Relaxed structures from a DFT study of an N vacancy near the interface of SiO2 on Si3N4

They can include metastable forms and reference structures, such as a clean host or a free molecule. Learned potentials proposed many of the starting structures, and made any amorphous part.

A periodic cell (H22N161O150Si194, charge -3), relaxed in HSE06:
527
Lattice="11.3 11.3 0 -11.3 11.3 0 0.0291 0.0511 25.4063" pbc="T T T"
O -4.999 10.131 0.145
O 6.29 10.147 0.135
Si 6.849 8.624 0.224
N 1.784 6.465 0.347
Si -4.427 8.616 0.257
Si -8.077 9.719 0.322
Si 3.208 9.736 0.304
O -0.794 10.583 0.32
O -2.267 17.183 0.324
N 1.793 17.785 0.348
O -2.311 5.914 0.369
N -0.582 7.858 0.437
O 10.452 10.586 0.39
N -0.588 19.176 0.433
O 4.988 5.907 0.749
Si -1.66 13.555 0.684
Si -1.687 2.225 0.766
N -7.103 8.355 0.831
N 4.176 8.362 0.77
O 5.013 17.202 0.798
N 1.673 9.266 0.881
O -0.214 14.261 0.921
N 1.675 20.581 0.882
O -0.236 2.932 0.975
Si 1.135 2.014 1.108
N -7.514 11.134 1.096
N 3.771 11.15 1.085
Si 1.152 13.338 1.062
Si -5.179 16.089 1.059
Si 6.141 16.072 1.101
N -3.028 3.066 1.338
Si 3.471 3.821 1.324
Si -5.784 10.906 1.292
Si 5.502 10.894 1.3
N -2.989 14.399 1.278
Si 3.482 15.139 1.34
Si -1.292 6.604 1.421
Si -1.302 17.916 1.401
N -5.02 12.336 1.604
N 6.267 12.312 1.661
O -8.745 13.831 1.684
O 2.549 13.856 1.687
N -6.214 14.804 1.7
N 5.088 14.796 1.728
N 6.597 7.945 1.787
N -4.661 7.952 1.838
N -2.034 12.173 1.805
Si -0.675 11.138 1.882
N 9.27 12.172 1.935
N -0.108 5.478 1.994
Si 1.502 6.119 1.967
Si 10.615 11.117 1.954
N -0.085 16.842 2.01
Si 1.537 17.453 1.976
Si -3.517 12.905 2.066
N 0.672 12.201 2.212
Si 7.763 12.869 2.159
N 0.664 0.879 2.271
N 2.703 4.956 2.325
Si 5.004 8.387 2.344
N 2.72 16.275 2.339
N -4.183 5.267 2.445
Si -6.252 8.412 2.395
N -4.197 16.572 2.393
Si 1.294 9.186 2.58
Si 1.328 20.506 2.594
Si 5.504 13.442 2.745
Si -5.773 13.455 2.71
N -0.324 9.778 2.846
N 5.162 10.019 2.787
N -6.08 10.054 2.804
Si -3.259 15.205 2.786
N -2.185 18.396 2.841
Si -3.274 3.872 2.85
N -2.142 7.094 2.903
Si -7.534 11.018 2.899
Si 3.741 11.012 2.888
Si -3.934 18.215 2.924
N -0.295 21.058 2.906
Si -3.892 6.907 2.965
H -1.041 9.07 2.956
H -1.01 20.343 2.984
N 1.436 7.531 3.067
N 1.529 18.86 3.067
H 3.614 6.778 3.322
N -4.215 13.853 3.393
Si -0.331 4.576 3.455
N -8.901 10.186 3.536
N 2.362 10.188 3.511
N 7.043 13.843 3.454
Si -0.335 16.005 3.49
H 3.627 18.221 3.517
N 4.34 7.42 3.593
N -6.977 12.565 3.611
N 4.289 12.554 3.642
N 0.878 3.398 3.73
N -6.858 7.481 3.712
N 0.846 14.769 3.747
N -1.823 15.221 3.734
N -1.81 3.806 3.756
Si 2.371 4.222 3.839
Si 0.69 13.032 3.828
Si 0.726 1.671 3.909
Si 2.365 15.554 3.851
H -1.575 13.247 4.165
H -1.568 1.601 4.32
N -0.851 12.597 4.428
Si -1.635 6.684 4.541
N 6.731 7.264 4.522
Si -1.682 18.168 4.525
N -0.141 5.949 4.622
N -4.436 7.349 4.586
N -0.159 17.426 4.639
N -0.71 1.224 4.685
N 2.408 5.648 4.719
Si 1.321 6.883 4.713
N 2.399 16.975 4.732
Si 1.366 18.264 4.725
N -9.293 12.414 4.931
N 1.943 12.465 4.888
N 3.421 3.505 4.962
N 3.43 14.838 4.978
N -2.829 5.526 5.138
Si 5.153 7.125 5.082
Si 1.868 10.739 5.09
Si -7.737 13.152 5.102
Si 3.512 13.174 5.118
Si -6.012 7.197 5.183
Si -9.344 10.693 5.172
H -3.808 13.779 5.191
N -2.784 16.948 5.209
H 7.37 13.803 5.258
Si 8.039 9.64 5.368
Si -2.24 3.985 5.492
Si -2.24 15.393 5.461
N -2.231 19.381 5.595
N 0.312 10.432 5.66
N -2.004 7.756 5.844
Si -1.006 11.628 5.772
Si -3.481 6.822 5.943
N -3.141 14.027 5.927
Si -3.521 18.267 5.902
N 0.471 21.612 5.9
Si 3.292 4.949 5.953
N 4.844 5.613 5.975
Si 10.441 11.495 6.021
N 8.031 14.049 5.995
Si 3.319 16.304 5.953
N 4.886 16.963 6.04
H -5.593 10.742 6.101
N 1.767 7.661 6.2
N -8.084 10.165 6.216
N 1.964 19.036 6.176
N 2.981 10.152 6.268
N -2.33 10.658 6.257
N 8.896 10.917 6.259
H -0.378 4.915 6.391
N 4.89 8.224 6.41
H 5.465 10.695 6.354
H -0.431 16.365 6.36
N -6.142 8.293 6.548
N -6.987 12.853 6.618
N -1.027 15.583 6.604
N -1.061 4.223 6.664
N 4.139 12.854 6.702
Si 3.242 8.501 6.752
Si -7.841 8.56 6.789
Si -6.79 11.141 6.845
Si -1.959 9.068 6.883
Si 4.227 11.136 6.972
N 7.253 9.372 7.242
N -0.55 12.175 7.306
N -4.369 17.955 7.339
N 2.265 5.106 7.354
N -4.27 6.548 7.413
Si 0.366 10.653 7.375
N 2.293 16.498 7.358
Si -5.483 16.604 7.373
Si -3.753 13.819 7.512
N -5.141 14.899 7.541
Si 5.819 16.557 7.464
N -0.442 0.594 7.619
Si 7.515 13.73 7.599
Si 0.659 21.799 7.633
Si 1.796 6.725 7.724
Si 6.149 8.218 7.698
Si 8.031 10.792 7.727
Si -3.233 10.9 7.735
N 6.092 14.832 7.702
Si 1.9 18.147 7.701
N -3.535 9.159 7.754
N -4.377 12.179 7.814
Si -4.914 8.149 7.874
N -0.503 9.278 7.939
N 6.838 12.147 7.976
Si -6.506 13.885 8.021
Si 4.687 13.856 8.115
Si -0.958 3.643 8.242
N 1.62 11.517 8.171
Si -0.99 15.145 8.222
N 0.681 3.03 8.266
N 3.113 7.656 8.289
N -9.403 11.544 8.284
N 0.616 14.477 8.311
N 3.258 19 8.288
Si 0.536 12.813 8.424
N -2.264 2.543 8.463
N -6.784 10.786 8.524
N -2.319 14.071 8.505
Si 0.686 1.385 8.634
Si 2.031 3.971 8.63
Si 1.975 15.413 8.634
N 4.195 10.849 8.691
N 4.912 5.54 8.791
N 0.552 6.9 8.92
N -7.906 14.362 8.875
N 3.275 14.429 8.902
N 4.933 16.86 8.877
N 0.661 18.444 8.867
N 8.911 10.914 9.2
N -2.366 11.199 9.191
Si -5.487 11.717 9.164
Si 5.673 11.666 9.216
Si 0.256 8.564 9.286
Si 0.679 20.142 9.295
Si 4.279 6.997 9.39
N 5.549 8.175 9.379
Si 2.594 10.961 9.445
Si -6.954 7.048 9.458
N -5.62 8.158 9.489
Si -8.317 10.975 9.491
Si 9.535 12.543 9.539
H -6.034 16.266 9.545
N -1.018 16.312 9.474
N -1.04 4.752 9.566
Si -1.876 12.813 9.592
N -5.906 13.276 9.568
H 5.283 16.289 9.636
N 5.064 13.14 9.724
H -1.941 16.646 9.717
N 1.694 9.529 9.87
N -9.165 9.543 10.024
N -0.201 12.603 9.983
N -0.148 1.22 10.12
N 1.765 4.807 10.123
N 1.706 16.253 10.118
Si 0.283 17.227 10.111
H -1.751 4.491 10.235
Si 0.269 5.658 10.171
N 6.419 10.619 10.286
N -4.763 10.691 10.301
Si -7.434 13.538 10.397
Si 3.546 13.613 10.424
Si 8.022 11.104 10.642
Si -3.187 11.192 10.684
N -8.086 12.063 10.711
N 2.404 12.291 10.689
Si 5.794 9.124 10.789
Si -5.383 9.19 10.849
H -2.352 18.705 10.794
N -0.174 20.224 10.799
N -0.393 8.632 10.873
N 8.422 12.779 10.856
N 3.876 6.476 10.993
H -2.496 6.978 11.021
N -2.832 12.897 10.99
N 3.867 17.846 11.045
Si 2.982 4.964 11.309
Si 2.891 16.398 11.341
Si 0.654 12.157 11.371
Si 1.161 9.18 11.459
Si 1.342 20.743 11.533
Si -1.203 19.126 11.616
Si 0.661 1.335 11.71
Si -1.314 7.471 11.739
N -7.476 14.787 11.663
N 3.599 14.829 11.707
N -0.094 17.766 11.736
N -0.118 6.186 11.806
O 6.94 8.706 11.905
O -4.189 8.78 11.915
N -6.748 9.204 11.949
N 4.395 9.15 11.876
N 8.569 10.754 12.245
Si 3.748 7.596 12.283
Si -7.506 7.698 12.331
N 0.897 10.652 12.263
N -2.548 10.783 12.253
N 2.02 7.977 12.403
N -10.336 10.837 12.35
Si -2.197 12.495 12.498
Si 8.887 12.488 12.469
N 2.113 19.439 12.492
N -0.494 12.906 12.602
O 2.278 5.387 12.735
N -0.845 1.671 12.758
O 2.171 16.798 12.755
Si 1.16 6.545 12.902
Si 1.155 18.064 12.903
Si 7.313 9.923 12.965
Si -3.829 9.966 13.003
N 5.959 11.032 13.015
O -5.637 16.029 12.96
O 5.591 16.001 12.967
N -5.168 11.094 13.06
N -1.663 19.612 13.215
N -1.666 8.111 13.294
Si 4.517 10.189 13.294
Si -6.676 10.304 13.322
Si -6.749 14.839 13.255
Si 4.442 14.861 13.254
H -1.203 20.497 13.418
H -1.104 8.935 13.474
O 3.174 11.057 13.543
O 7.78 13.016 13.57
O 5.164 13.475 13.591
N 4.681 7.038 13.725
O -7.991 11.18 13.651
O -3.222 12.968 13.69
O -5.852 13.576 13.686
N -6.623 7.053 13.758
Si 1.614 10.701 13.8
Si -9.599 10.912 13.841
O -3.783 18.063 13.826
Si -5.294 5.952 13.913
O -3.841 6.731 13.876
Si 6.327 12.429 13.921
Si -5.234 17.281 13.882
Si -4.752 12.468 13.985
Si 0.014 2 14.147
Si 0.119 13.182 14.14
O 1.199 14.368 14.195
O 1.018 3.267 14.348
Si -2.845 19.287 14.419
O 0.819 6.805 14.487
Si -2.873 7.917 14.487
O 0.793 18.301 14.485
O 3.557 3.74 14.584
N -3.683 9.433 14.643
N 7.505 9.422 14.613
O 0.883 11.844 14.646
O 3.556 15.122 14.639
O 1.377 9.38 14.67
O -10.403 12.024 14.678
O 1.489 20.888 14.76
N 4.785 9.518 14.89
N -6.399 9.555 14.895
Si -6.778 7.942 15.229
Si 4.488 7.885 15.212
O -1.028 13.501 15.214
O -1.105 2.241 15.3
O -5.097 5.172 15.334
O -5.031 16.519 15.314
Si 2.205 3.347 15.436
Si 1.481 7.963 15.423
O 6.292 11.813 15.442
Si 2.226 14.611 15.428
Si 1.517 19.437 15.418
O -4.834 11.827 15.494
Si -4.97 10.187 15.619
Si 6.231 10.171 15.593
O 3.009 7.593 15.765
O 3.033 18.996 15.778
O -2.182 7.712 15.937
O -2.139 19.08 15.866
O 5.569 7.402 16.348
O -8.874 13.238 16.277
O 2.41 13.189 16.254
O -5.702 7.402 16.354
O 1.493 15.669 16.464
O 1.585 4.419 16.565
Si -4.99 5.982 16.717
Si -4.958 17.312 16.705
Si -1.055 13.308 16.806
O -0.819 17.112 16.829
Si -1.042 2.01 16.864
O -0.82 5.753 16.865
O 0.823 8.191 16.881
O 0.837 19.573 16.885
Si -2.015 6.767 17.23
O -5.102 9.961 17.242
O 6.146 9.966 17.221
O -2.541 12.848 17.166
O 8.772 12.848 17.238
Si -1.991 18.162 17.182
O 0.093 0.964 17.321
O 0.083 12.282 17.29
O -3.479 17.512 17.336
O -3.504 6.11 17.358
Si -9.601 12.227 17.365
Si 1.688 12.19 17.364
Si 0.182 15.986 17.399
Si 0.231 4.671 17.456
O -9.3 10.606 17.499
O 1.947 10.561 17.47
O -0.744 14.684 17.557
O -0.66 3.352 17.659
O -5.78 16.416 17.73
O 5.456 16.423 17.749
Si 1.211 9.225 18.079
Si 1.241 20.585 18.09
O -6.586 14.088 18.398
O 4.679 14.088 18.385
O -1.657 7.505 18.648
Si -5.445 10.763 18.607
Si 5.841 10.762 18.599
Si -3.311 13.08 18.553
Si 7.967 13.09 18.59
O -3.995 14.546 18.616
O 7.265 14.55 18.622
O -1.621 18.887 18.604
O -0.211 9.677 18.72
O -4.445 11.995 18.726
O 6.832 11.997 18.728
O 2.269 12.845 18.733
O -9.015 12.875 18.742
Si -5.471 15.209 18.734
Si 5.793 15.212 18.739
O -6.894 11.463 18.766
O 4.385 11.451 18.762
O -0.169 21.041 18.761
O 0.577 5.161 18.949
O 0.579 16.415 18.893
Si -7.457 12.939 19.137
Si 3.831 12.929 19.131
O 2.079 8.387 19.198
O 2.106 19.72 19.197
Si -1.326 8.829 19.534
Si -1.303 20.188 19.534
O -2.231 12.775 19.708
O -2.736 9.569 19.782
O 8.578 9.614 19.774
O 9.021 12.816 19.772
O -5.258 9.83 19.93
O 6.047 9.827 19.917
O 3.822 6.556 20.213
O -5.554 15.931 20.17
O 5.729 15.929 20.18
O 3.834 17.874 20.215
Si 0.732 4.978 20.537
Si 2.496 7.467 20.488
Si 0.739 16.279 20.487
Si 2.503 18.785 20.473
O 1.828 3.806 20.744
O -7.382 13.4 20.686
O 3.916 13.403 20.674
O 1.843 15.117 20.706
Si 7.375 9.841 20.849
Si -3.93 9.83 20.858
O 1.315 17.747 20.917
O 1.321 6.44 20.983
O -0.7 8.729 21.043
Si 4.831 5.603 21.075
Si 4.831 16.918 21.083
O -0.705 20.062 21.056
Si -2.326 12.271 21.239
O -0.649 4.538 21.326
Si 8.953 12.287 21.29
O -0.641 15.84 21.275
Si 3.122 3.228 21.52
O -3.632 11.313 21.499
O 7.655 11.311 21.526
Si 3.128 14.544 21.5
O -1.064 11.34 21.613
O 10.232 11.368 21.639
O 2.88 8.462 21.72
O 2.874 19.755 21.728
O 3.994 4.526 21.955
O -5.516 6.533 21.985
O 5.782 6.529 21.966
O -4.035 8.698 22.014
O 7.275 8.692 21.984
O -2.325 13.69 22.021
O 3.985 15.843 21.957
Si -0.469 9.933 22.135
O 8.948 13.697 22.093
Si -0.46 21.263 22.151
O 1.106 10.248 22.356
O -10.179 10.263 22.371
Si -1.254 14.843 22.442
Si -1.258 3.538 22.493
O -8.648 13.753 22.834
O 2.653 13.767 22.807
Si -4.494 7.392 22.886
Si 6.805 7.395 22.859
O -0.019 2.661 23.018
Si -9.113 9.205 22.975
Si 2.181 9.205 22.966
O -0.008 13.989 22.991
O -3.222 6.461 23.277
O -3.221 17.774 23.259
O -1.17 9.44 23.499
O -1.152 20.788 23.525
Si 1.399 2.924 23.71
O -1.962 4.325 23.721
Si 1.409 14.25 23.685
O -1.984 15.62 23.657
O 1.455 15.926 23.748
O 1.432 4.605 23.758
O 1.275 8.148 23.8
O 1.271 19.451 23.8
O 3.653 6.529 23.991
O 3.683 17.84 24.024
O -8.076 9.817 24.072
O 3.2 9.851 24.056
N -5.184 7.774 24.405
N 6.094 7.789 24.362
Si -2.971 16.653 24.417
Si -2.974 5.353 24.451
Si 2.523 5.494 24.586
Si 2.536 16.81 24.596
H -1.751 13.127 24.716
H 9.517 13.074 24.805
O 1.481 1.88 24.945
O 1.51 13.196 24.908
O -4.374 4.739 25.03
O -4.379 16.053 24.996
Si 4.692 7.159 25.107
Si -1.337 9.261 25.095
Si -1.357 20.576 25.111
O 3.333 4.221 25.181
Si -6.588 7.152 25.157
O 3.342 15.537 25.196
O 8.421 8.872 25.314
Si 1.074 7.988 25.393
O -2.859 8.887 25.352
Si 1.067 19.303 25.395
